Relaxed structures from a DFT study of BO adsorbed on Si-terminated TaSi2(10-12)

They can include metastable forms and reference structures, such as a clean host or a free molecule. Learned potentials proposed many of the starting structures, and made any amorphous part.

A slab (BOSi60Ta27), relaxed in rev-vdW-DF2 with the first 45 atoms held:
89
Lattice="14.3049 0 0 -4.6427 10.6756 0 0 0 22.5" pbc="T T F"
Si 10.787 1.638 6
Si 6.519 2.264 6.038
Si -0.298 5.197 6
Si 9.74 5.822 6.038
Si 2.923 8.755 6
Si -1.344 9.381 6.038
Si 13.721 0.529 6.488
Si 2.636 4.087 6.488
Si 5.857 7.646 6.488
Ta 8.317 0.564 6.88
Si 4.068 1.101 6.86
Ta 11.538 4.123 6.88
Si 7.289 4.66 6.86
Ta 0.454 7.681 6.88
Si 10.509 8.218 6.86
Ta 0.257 3.004 7.31
Ta 3.478 6.563 7.31
Ta 6.698 10.121 7.31
Ta 1.67 0.107 7.74
Ta 4.891 3.665 7.74
Ta 8.112 7.224 7.74
Si 9.069 3.049 7.759
Si -2.015 6.607 7.759
Si 1.205 10.166 7.759
Si 12.182 1.921 8.132
Si 1.098 5.48 8.132
Si 4.319 9.038 8.132
Si 6.761 2.045 8.581
Si 2.493 2.671 8.62
Si 9.981 5.604 8.581
Si 5.714 6.229 8.62
Si -1.103 9.162 8.581
Si 8.935 9.788 8.62
Si 9.695 0.936 9.069
Si -1.389 4.494 9.069
Si 1.831 8.053 9.069
Si 0.042 1.508 9.442
Si 3.263 5.067 9.442
Si 6.483 8.625 9.442
Ta 4.291 0.971 9.461
Ta 7.512 4.53 9.461
Ta 10.733 8.088 9.461
Ta 10.536 3.411 9.891
Ta -0.548 6.97 9.891
Ta 2.672 10.528 9.891
Ta 11.945 0.52 10.298
Si 5.045 3.434 10.314
Ta 0.862 4.072 10.297
Si 8.259 6.998 10.309
Ta 4.085 7.629 10.296
Si -2.819 10.564 10.324
Si 8.169 2.33 10.697
Si 11.4 5.872 10.713
Si 0.312 9.446 10.7
Si 1.696 6.621 11.144
Si 12.776 3.068 11.181
Si 9.142 9.579 11.222
Si 4.913 10.192 11.16
Si 2.693 2.459 11.254
Si 5.919 6.013 11.256
Si -2.212 8.432 11.63
Si 5.631 1.339 11.736
Si 8.864 4.923 11.723
Ta 0.288 1.396 12.023
Ta 3.503 4.961 12.029
Ta 6.726 8.524 12.023
Si 10.388 1.919 12.208
Si -0.679 5.483 12.234
Si 2.53 9.031 12.182
Ta 6.536 3.783 12.392
Ta 9.726 7.377 12.397
Ta 3.288 0.201 12.473
Ta 7.913 0.909 12.827
Ta 11.126 4.427 12.846
Ta 0.057 8.039 12.833
Si 12.19 0.254 12.943
Si 1.106 3.814 12.944
Si 4.343 7.407 12.931
Si 4.152 2.681 13.232
Si 7.353 6.221 13.244
Si -3.782 9.83 13.309
Si -2.343 6.815 13.543
Si 12.742 2.596 13.591
Si 8.857 3.316 13.632
Si 1.743 6.233 13.557
Si 4.932 9.796 13.568
Si 1.06 10.418 13.665
B -1.687 9.32 14.006
O -1.478 8.089 14.569

A slab (BOSi60Ta27), relaxed in rev-vdW-DF2 with the first 45 atoms held:
89
Lattice="14.3049 0 0 -4.6427 10.6756 0 0 0 22.5" pbc="T T F"
Si 10.787 1.638 6
Si 6.519 2.264 6.038
Si -0.298 5.197 6
Si 9.74 5.822 6.038
Si 2.923 8.755 6
Si -1.344 9.381 6.038
Si 13.721 0.529 6.488
Si 2.636 4.087 6.488
Si 5.857 7.646 6.488
Ta 8.317 0.564 6.88
Si 4.068 1.101 6.86
Ta 11.538 4.123 6.88
Si 7.289 4.66 6.86
Ta 0.454 7.681 6.88
Si 10.509 8.218 6.86
Ta 0.257 3.004 7.31
Ta 3.478 6.563 7.31
Ta 6.698 10.121 7.31
Ta 1.67 0.107 7.74
Ta 4.891 3.665 7.74
Ta 8.112 7.224 7.74
Si 9.069 3.049 7.759
Si -2.015 6.607 7.759
Si 1.205 10.166 7.759
Si 12.182 1.921 8.132
Si 1.098 5.48 8.132
Si 4.319 9.038 8.132
Si 6.761 2.045 8.581
Si 2.493 2.671 8.62
Si 9.981 5.604 8.581
Si 5.714 6.229 8.62
Si -1.103 9.162 8.581
Si 8.935 9.788 8.62
Si 9.695 0.936 9.069
Si -1.389 4.494 9.069
Si 1.831 8.053 9.069
Si 0.042 1.508 9.442
Si 3.263 5.067 9.442
Si 6.483 8.625 9.442
Ta 4.291 0.971 9.461
Ta 7.512 4.53 9.461
Ta 10.733 8.088 9.461
Ta 10.536 3.411 9.891
Ta -0.548 6.97 9.891
Ta 2.672 10.528 9.891
Ta 11.948 0.512 10.296
Si 5.045 3.447 10.324
Ta 0.861 4.078 10.298
Si 8.266 6.992 10.314
Ta 4.083 7.63 10.297
Si -2.825 10.556 10.309
Si 8.175 2.329 10.7
Si 11.39 5.889 10.697
Si 0.316 9.431 10.712
Si 4.918 10.18 11.144
Si 2.7 2.462 11.222
Si 12.777 3.075 11.159
Si 1.692 6.627 11.181
Si 5.913 6.017 11.254
Si 9.139 9.571 11.256
Si 5.651 1.315 11.631
Si 8.852 4.897 11.736
Si -2.22 8.481 11.723
Ta 0.284 1.406 12.023
Ta 3.508 4.954 12.023
Ta 6.723 8.518 12.029
Si 10.393 1.914 12.182
Si -0.696 5.478 12.208
Si 2.541 9.041 12.234
Ta 3.284 0.26 12.397
Ta 9.757 7.34 12.392
Ta 6.508 3.759 12.473
Ta 7.921 0.921 12.834
Ta 11.134 4.468 12.827
Ta 0.041 7.986 12.845
Si 12.206 0.288 12.931
Si 1.105 3.812 12.943
Si 4.327 7.372 12.944
Si 7.373 6.238 13.232
Si -3.732 9.779 13.244
Si 4.081 2.713 13.309
Si 0.878 10.374 13.543
Si 12.796 2.678 13.568
Si 1.656 6.155 13.591
Si -2.227 6.875 13.632
Si 4.962 9.79 13.556
Si 8.923 3.302 13.664
B 6.177 2.203 14.007
O 6.384 0.972 14.571

A slab (BOSi60Ta27), relaxed in rev-vdW-DF2 with the first 45 atoms held:
89
Lattice="14.3049 0 0 -4.6427 10.6756 0 0 0 22.5" pbc="T T F"
Si 10.787 1.638 6
Si 6.519 2.264 6.038
Si -0.298 5.197 6
Si 9.74 5.822 6.038
Si 2.923 8.755 6
Si -1.344 9.381 6.038
Si 13.721 0.529 6.488
Si 2.636 4.087 6.488
Si 5.857 7.646 6.488
Ta 8.317 0.564 6.88
Si 4.068 1.101 6.86
Ta 11.538 4.123 6.88
Si 7.289 4.66 6.86
Ta 0.454 7.681 6.88
Si 10.509 8.218 6.86
Ta 0.257 3.004 7.31
Ta 3.478 6.563 7.31
Ta 6.698 10.121 7.31
Ta 1.67 0.107 7.74
Ta 4.891 3.665 7.74
Ta 8.112 7.224 7.74
Si 9.069 3.049 7.759
Si -2.015 6.607 7.759
Si 1.205 10.166 7.759
Si 12.182 1.921 8.132
Si 1.098 5.48 8.132
Si 4.319 9.038 8.132
Si 6.761 2.045 8.581
Si 2.493 2.671 8.62
Si 9.981 5.604 8.581
Si 5.714 6.229 8.62
Si -1.103 9.162 8.581
Si 8.935 9.788 8.62
Si 9.695 0.936 9.069
Si -1.389 4.494 9.069
Si 1.831 8.053 9.069
Si 0.042 1.508 9.442
Si 3.263 5.067 9.442
Si 6.483 8.625 9.442
Ta 4.291 0.971 9.461
Ta 7.512 4.53 9.461
Ta 10.733 8.088 9.461
Ta 10.536 3.411 9.891
Ta -0.548 6.97 9.891
Ta 2.672 10.528 9.891
Ta 11.951 0.507 10.3
Si 5.045 3.443 10.316
Ta 0.866 4.072 10.3
Si 8.274 7.012 10.318
Ta 4.072 7.635 10.287
Si -2.815 10.556 10.31
Si 8.177 2.327 10.703
Si 11.394 5.888 10.708
Si 0.308 9.448 10.696
Si 12.799 3.044 11.136
Si 5.9 6.014 11.211
Si 1.691 6.633 11.161
Si 4.914 10.184 11.168
Si 2.708 2.461 11.267
Si 9.143 9.568 11.259
Si 5.647 1.367 11.722
Si 8.865 4.928 11.665
Si -2.222 8.468 11.711
Ta 0.297 1.394 12.024
Ta 3.505 4.968 12.024
Ta 6.719 8.503 12.031
Si 10.426 1.894 12.206
Si -0.685 5.477 12.206
Si 2.532 9.035 12.2
Ta 3.321 0.227 12.387
Ta 6.544 3.816 12.405
Ta 9.754 7.34 12.439
Ta 7.912 0.889 12.839
Ta 0.051 8.032 12.831
Si 1.121 3.841 12.939
Ta 11.141 4.46 12.859
Si 4.333 7.367 12.924
Si 12.22 0.224 12.955
Si -3.707 9.79 13.246
Si 4.165 2.666 13.251
Si 7.319 6.26 13.3
Si 8.839 3.26 13.55
Si 12.783 2.603 13.553
Si 1.713 6.237 13.569
Si 4.881 9.725 13.575
Si 1.001 10.431 13.621
Si -2.182 6.884 13.657
B 9.892 5.579 14.23
O 8.929 6.437 14.496

A slab (BOSi60Ta27), relaxed in rev-vdW-DF2 with the first 45 atoms held:
89
Lattice="14.3049 0 0 -4.6427 10.6756 0 0 0 22.5" pbc="T T F"
Si 10.787 1.638 6
Si 6.519 2.264 6.038
Si -0.298 5.197 6
Si 9.74 5.822 6.038
Si 2.923 8.755 6
Si -1.344 9.381 6.038
Si 13.721 0.529 6.488
Si 2.636 4.087 6.488
Si 5.857 7.646 6.488
Ta 8.317 0.564 6.88
Si 4.068 1.101 6.86
Ta 11.538 4.123 6.88
Si 7.289 4.66 6.86
Ta 0.454 7.681 6.88
Si 10.509 8.218 6.86
Ta 0.257 3.004 7.31
Ta 3.478 6.563 7.31
Ta 6.698 10.121 7.31
Ta 1.67 0.107 7.74
Ta 4.891 3.665 7.74
Ta 8.112 7.224 7.74
Si 9.069 3.049 7.759
Si -2.015 6.607 7.759
Si 1.205 10.166 7.759
Si 12.182 1.921 8.132
Si 1.098 5.48 8.132
Si 4.319 9.038 8.132
Si 6.761 2.045 8.581
Si 2.493 2.671 8.62
Si 9.981 5.604 8.581
Si 5.714 6.229 8.62
Si -1.103 9.162 8.581
Si 8.935 9.788 8.62
Si 9.695 0.936 9.069
Si -1.389 4.494 9.069
Si 1.831 8.053 9.069
Si 0.042 1.508 9.442
Si 3.263 5.067 9.442
Si 6.483 8.625 9.442
Ta 4.291 0.971 9.461
Ta 7.512 4.53 9.461
Ta 10.733 8.088 9.461
Ta 10.536 3.411 9.891
Ta -0.548 6.97 9.891
Ta 2.672 10.528 9.891
Ta 11.95 0.509 10.332
Si 5.046 3.445 10.311
Ta 0.861 4.073 10.301
Si 8.252 6.997 10.294
Ta 4.08 7.63 10.295
Si -2.816 10.569 10.339
Si 8.188 2.323 10.696
Si 11.413 5.888 10.692
Si 0.323 9.423 10.686
Si 9.223 9.582 11.139
Si 2.711 2.488 11.239
Si 12.776 3.076 11.19
Si 5.91 6.017 11.25
Si 1.686 6.637 11.167
Si 4.916 10.184 11.166
Si 5.693 1.368 11.694
Si 8.861 4.898 11.716
Si -2.265 8.525 11.775
Ta 0.293 1.395 12.021
Ta 3.504 4.981 12.031
Ta 6.737 8.511 12.039
Si 10.378 1.958 12.182
Si -0.691 5.497 12.217
Si 2.538 9.042 12.216
Ta 3.391 0.277 12.365
Ta 6.544 3.79 12.377
Ta 9.717 7.303 12.367
Ta 7.931 0.916 12.848
Ta 11.136 4.473 12.829
Si 1.111 3.84 12.937
Si 4.356 7.428 12.936
Ta 0.024 8.054 12.852
Si 12.207 0.295 13.003
Si 4.181 2.678 13.215
Si 7.333 6.18 13.239
Si 12.742 2.643 13.611
Si 8.862 3.313 13.628
Si 1.726 6.284 13.577
Si -2.246 6.867 13.617
Si 9.396 9.507 13.562
Si 5.017 9.86 13.58
Si 1.037 10.447 13.621
B 1.82 0.043 13.879
O -3.786 10.347 14.687

A slab (BOSi60Ta27), relaxed in rev-vdW-DF2 with the first 45 atoms held:
89
Lattice="14.3049 0 0 -4.6427 10.6756 0 0 0 22.5" pbc="T T F"
Si 10.787 1.638 6
Si 6.519 2.264 6.038
Si -0.298 5.197 6
Si 9.74 5.822 6.038
Si 2.923 8.755 6
Si -1.344 9.381 6.038
Si 13.721 0.529 6.488
Si 2.636 4.087 6.488
Si 5.857 7.646 6.488
Ta 8.317 0.564 6.88
Si 4.068 1.101 6.86
Ta 11.538 4.123 6.88
Si 7.289 4.66 6.86
Ta 0.454 7.681 6.88
Si 10.509 8.218 6.86
Ta 0.257 3.004 7.31
Ta 3.478 6.563 7.31
Ta 6.698 10.121 7.31
Ta 1.67 0.107 7.74
Ta 4.891 3.665 7.74
Ta 8.112 7.224 7.74
Si 9.069 3.049 7.759
Si -2.015 6.607 7.759
Si 1.205 10.166 7.759
Si 12.182 1.921 8.132
Si 1.098 5.48 8.132
Si 4.319 9.038 8.132
Si 6.761 2.045 8.581
Si 2.493 2.671 8.62
Si 9.981 5.604 8.581
Si 5.714 6.229 8.62
Si -1.103 9.162 8.581
Si 8.935 9.788 8.62
Si 9.695 0.936 9.069
Si -1.389 4.494 9.069
Si 1.831 8.053 9.069
Si 0.042 1.508 9.442
Si 3.263 5.067 9.442
Si 6.483 8.625 9.442
Ta 4.291 0.971 9.461
Ta 7.512 4.53 9.461
Ta 10.733 8.088 9.461
Ta 10.536 3.411 9.891
Ta -0.548 6.97 9.891
Ta 2.672 10.528 9.891
Ta 11.95 0.513 10.3
Si 5.053 3.454 10.318
Ta 0.851 4.076 10.287
Si 8.27 6.998 10.31
Ta 4.088 7.624 10.301
Si -2.818 10.56 10.316
Si 8.173 2.329 10.708
Si 11.393 5.89 10.695
Si 0.313 9.444 10.703
Si 4.935 10.161 11.136
Si 2.68 2.456 11.21
Si 12.776 3.074 11.161
Si 1.693 6.626 11.168
Si 5.922 6.01 11.259
Si 9.15 9.578 11.267
Si 5.644 1.369 11.665
Si 8.862 4.91 11.711
Si -2.217 8.485 11.722
Ta 0.284 1.409 12.024
Ta 3.499 4.944 12.03
Ta 6.739 8.511 12.024
Si 10.4 1.917 12.206
Si -0.689 5.477 12.199
Si 2.563 9.011 12.206
Ta 3.323 0.258 12.404
Ta 6.534 3.781 12.439
Ta 9.763 7.344 12.387
Ta 11.136 4.473 12.831
Ta 0.048 8.006 12.839
Si 12.206 0.282 12.939
Ta 7.92 0.902 12.859
Si 1.113 3.808 12.925
Si 4.357 7.341 12.955
Si 7.377 6.231 13.247
Si 4.099 2.702 13.3
Si -3.699 9.783 13.25
Si 12.797 2.678 13.569
Si 1.659 6.166 13.575
Si -2.219 6.872 13.621
Si 4.92 9.72 13.553
Si 0.975 10.376 13.55
Si 8.904 3.324 13.656
B 6.668 2.016 14.23
O 5.706 2.875 14.497
